Relaxed surfaces of Ir3Li4Al5 (Imm2)

Miller indices refer to the conventional cell with roughly a = 4.2 Å, b = 12.7 Å, c = 6.0 Å. A slab's termination, or an adsorbate's site, needn't be the most stable one. Unless it was free, the lattice is the bulk crystal's, which may come from another functional.

A (101) slab (15 Al, 9 Ir and 12 Li atoms), relaxed in r2SCAN with the first 12 atoms held:
36
Lattice="7.3331 0 0 -3.6666 6.3675 0 0 0 23.8705" pbc="T T F"
Li 3.611 2.063 10.622
Li -0.056 4.305 10.622
Li 0.037 0 10.688
Al 4.881 0 11.525
Al 1.183 2.122 11.502
Al 4.849 4.246 11.502
Ir 2.478 0 12.423
Ir 6.051 2.183 12.356
Ir 2.384 4.185 12.356
Li 7.283 0 13.231
Al 3.64 2.118 13.248
Al -0.026 4.25 13.248
Li 6.098 2.114 7.038
Li 2.432 4.254 7.038
Li 2.407 0 7.105
Al 7.323 0 8.222
Al 3.635 2.107 8.186
Al -0.031 4.261 8.186
Ir 4.915 0 8.887
Ir 1.169 2.174 8.873
Ir 4.836 4.193 8.873
Li 2.406 0 9.781
Al 6.089 2.124 9.794
Al 2.422 4.244 9.794
Li 1.144 2.053 14.026
Li 4.81 4.315 14.026
Li 4.926 0 14.23
Al 2.441 0 15.077
Al 6.071 2.098 15.141
Al 2.404 4.269 15.141
Ir 3.605 2.185 15.697
Ir -0.062 4.182 15.697
Ir 0.056 0 15.753
Al 1.195 2.102 16.554
Al 4.862 4.266 16.554
Li 4.867 0 17.003

A (101) slab (15 Al, 9 Ir and 12 Li atoms), relaxed in r2SCAN with the first 15 atoms held:
36
Lattice="7.3331 0 0 -3.6666 6.3675 0 0 0 24.7069" pbc="T T F"
Li 3.611 2.063 10.622
Li -0.056 4.305 10.622
Li 0.037 0 10.688
Al 4.881 0 11.525
Al 1.183 2.122 11.502
Al 4.849 4.246 11.502
Ir 2.478 0 12.423
Ir 6.051 2.183 12.356
Ir 2.384 4.185 12.356
Li 7.283 0 13.231
Al 3.64 2.118 13.248
Al -0.026 4.25 13.248
Li 1.151 2.063 14.085
Li 4.818 4.305 14.085
Li 4.911 0 14.151
Li 6.099 2.115 7.076
Li 2.417 0.002 7.163
Al 3.586 2.219 8.161
Al 0.092 4.253 8.161
Al 3.593 6.272 8.19
Ir 4.883 0.046 8.92
Ir 1.15 2.121 8.919
Ir 4.897 4.203 8.916
Al 2.424 4.246 9.698
Li 2.41 0 9.795
Al 6.088 2.121 9.809
Al 2.401 4.267 14.924
Al -1.233 6.364 15.093
Al 6.062 2.084 15.167
Ir 3.558 2.251 15.733
Ir 0.016 4.169 15.739
Ir 3.665 6.275 15.821
Al 1.135 1.981 16.598
Al -2.34 4.257 16.593
Li 4.691 0.221 16.919
Li 2.438 4.222 17.555

A (010) slab (10 Al, 6 Ir and 8 Li atoms), relaxed in r2SCAN with the first 8 atoms held:
24
Lattice="4.2472 0 0 0 5.9779 0 0 0 24.9924" pbc="T T F"
Ir 2.124 2.954 11.345
Al 0 1.505 11.41
Al 0 4.468 11.406
Li 2.124 5.938 11.465
Ir 0 0.08 13.527
Al 2.124 1.518 13.527
Li 0 3.063 13.527
Li 2.124 4.464 13.527
Li 0 1.622 6.935
Li 2.124 0.013 7.035
Al 0 4.365 7.222
Ir 2.124 3.124 7.373
Al 2.124 1.473 9.259
Li 0 2.906 9.272
Al 2.124 4.506 9.341
Ir 0 5.97 9.261
Li 2.124 5.913 15.478
Al 0 1.482 15.673
Al 0 4.454 15.667
Ir 2.124 2.922 15.751
Ir 0 5.952 17.646
Al 2.124 1.321 17.692
Al 2.124 4.594 17.681
Li 0 2.961 18.152

A (031) slab (15 Al, 9 Ir and 12 Li atoms), relaxed in r2SCAN with the first 12 atoms held:
36
Lattice="4.2472 0 0 2.1236 10.9978 0 0 0 23.8923" pbc="T T F"
Al 4.247 2.453 10.642
Al 2.124 6.125 10.634
Li 4.247 9.764 10.621
Ir 2.124 3.672 11.428
Ir 4.247 0.065 11.544
Ir 4.247 7.268 11.526
Al 2.124 1.238 12.377
Al 4.247 4.872 12.355
Al 2.124 8.539 12.353
Li 4.247 9.771 13.156
Li 4.247 2.498 13.271
Li 2.124 6.036 13.254
Li 4.249 4.908 6.9
Al 2.125 1.217 7.311
Al 2.126 8.596 7.317
Ir 4.251 9.795 8.066
Ir 4.25 2.378 8.182
Ir 2.129 6.199 8.226
Al 2.127 3.684 8.685
Al 4.252 7.366 8.786
Al 2.127 10.99 8.804
Li 4.249 4.889 9.625
Li 2.125 1.155 9.848
Li 2.126 8.637 9.861
Al 4.246 0.01 14.095
Li 2.122 3.646 14.068
Al 4.245 7.309 14.089
Ir 2.121 1.158 15.009
Ir 4.243 4.928 15.027
Ir 2.12 8.546 14.956
Al 4.245 2.436 15.686
Al 2.12 6.086 15.692
Al 4.245 9.758 15.655
Li 2.122 3.641 16.783
Li 4.244 7.323 16.84
Li 2.122 10.965 16.84

A (100) slab (25 Al, 15 Ir and 20 Li atoms), relaxed in r2SCAN:
60
Lattice="5.9779 0 0 0 12.735 0 0 0 22.8144" pbc="T T F"
Li 2.968 0 6.772
Li 3.014 4.237 6.929
Li 1.364 6.367 6.911
Li 3.014 8.498 6.929
Al 1.366 2.122 7.233
Al 1.366 10.613 7.233
Ir 0.078 0 7.258
Al 4.609 2.071 7.262
Ir 5.897 4.177 7.321
Al 4.651 6.367 7.253
Ir 5.897 8.558 7.321
Al 4.609 10.664 7.262
Li 4.453 0 9.237
Al 1.495 4.247 9.244
Ir 3.022 6.367 9.186
Al 1.495 8.488 9.244
Al 1.523 0 9.269
Ir 2.964 2.177 9.254
Al 4.482 4.265 9.316
Al 4.482 8.47 9.316
Ir 2.964 10.558 9.254
Li 5.949 2.063 9.403
Li 0.127 6.367 9.363
Li 5.949 10.672 9.403
Ir 0.093 0 11.407
Li 3.089 0 11.407
Al 1.552 2.118 11.407
Al 4.426 2.144 11.407
Ir 5.948 4.179 11.407
Li 2.902 4.338 11.407
Li 1.507 6.367 11.407
Al 4.461 6.367 11.407
Li 2.902 8.397 11.407
Ir 5.948 8.556 11.407
Al 1.552 10.617 11.407
Al 4.426 10.591 11.407
Li 5.949 2.063 13.412
Li 5.949 10.672 13.412
Al 1.523 0 13.546
Al 4.482 4.265 13.498
Li 0.127 6.367 13.452
Al 4.482 8.47 13.498
Li 4.453 0 13.577
Ir 2.964 2.177 13.56
Al 1.495 4.247 13.57
Ir 3.022 6.367 13.628
Al 1.495 8.488 13.57
Ir 2.964 10.558 13.56
Ir 5.897 4.177 15.494
Ir 5.897 8.558 15.494
Ir 0.078 0 15.556
Al 1.366 2.122 15.581
Al 4.609 2.071 15.552
Al 4.651 6.367 15.562
Al 1.366 10.613 15.581
Al 4.609 10.664 15.552
Li 3.014 4.237 15.885
Li 1.364 6.367 15.903
Li 3.014 8.498 15.885
Li 2.968 0 16.042

A (010) slab (20 Al, 12 Ir and 16 Li atoms), relaxed in r2SCAN:
48
Lattice="4.2472 0 0 0 11.9559 0 0 0 27.055" pbc="T T F"
Li 0 1.311 7.07
Li 2.124 6.065 7.052
Al 0 4.333 7.257
Ir 2.124 3.132 7.391
Li 0 8.959 8.849
Al 2.124 1.444 9.22
Ir 0 6 9.219
Li 0 2.889 9.303
Ir 0 0.015 9.449
Al 2.124 4.504 9.351
Al 2.124 7.354 9.393
Al 2.124 10.625 9.354
Ir 2.124 8.934 11.295
Ir 2.124 2.957 11.369
Al 0 4.531 11.353
Al 0 7.486 11.358
Al 0 10.427 11.396
Al 0 1.514 11.453
Li 2.124 11.948 11.532
Li 2.124 5.933 11.561
Ir 0 0.057 13.527
Al 2.124 1.529 13.527
Li 0 3.134 13.527
Li 2.124 4.478 13.527
Ir 0 6.103 13.527
Al 2.124 7.556 13.527
Li 0 9.041 13.527
Li 2.124 10.411 13.527
Li 2.124 5.933 15.494
Li 2.124 11.948 15.523
Al 0 1.514 15.602
Ir 2.124 2.957 15.686
Al 0 4.531 15.702
Al 0 7.486 15.697
Al 0 10.427 15.659
Ir 2.124 8.934 15.76
Ir 0 0.015 17.606
Al 2.124 4.504 17.704
Al 2.124 7.354 17.662
Al 2.124 10.625 17.701
Al 2.124 1.444 17.835
Li 0 2.889 17.752
Ir 0 6 17.836
Li 0 8.959 18.206
Ir 2.124 3.132 19.664
Al 0 4.333 19.798
Li 0 1.311 19.985
Li 2.124 6.065 20.003
